Relaxed point defects in ErCu2Ga2 (I4/mmm)

Each is one defect in a periodic cell, named by the atoms that it adds and removes. Nearby atoms may have rearranged, and its site needn't be the most stable one. Unless it was free, the lattice is the bulk crystal's, which may come from another functional.

One interstitial H atom (Cu4Er2Ga4H), relaxed in r2SCAN with the lattice free:
11
Lattice="-0.0531 -0.1303 -9.7437 -2.1515 1.8879 -14.6 4.1393 4.162 0.0753" pbc="T T T"
Ga 1.955 5.936 -18.157
Cu -0.081 2.026 -17.07
H -0.079 2.25 -13.838
Cu -0.095 1.921 -12.231
Cu 1.95 4.272 -12.207
Er -0.03 -0.024 -9.875
Ga 2.012 2.105 -8.618
Cu 2.091 4.011 -7.213
Ga -0.01 0.076 -6.083
Er 2.03 2.08 -4.873
Ga 2.055 2.272 -1.347
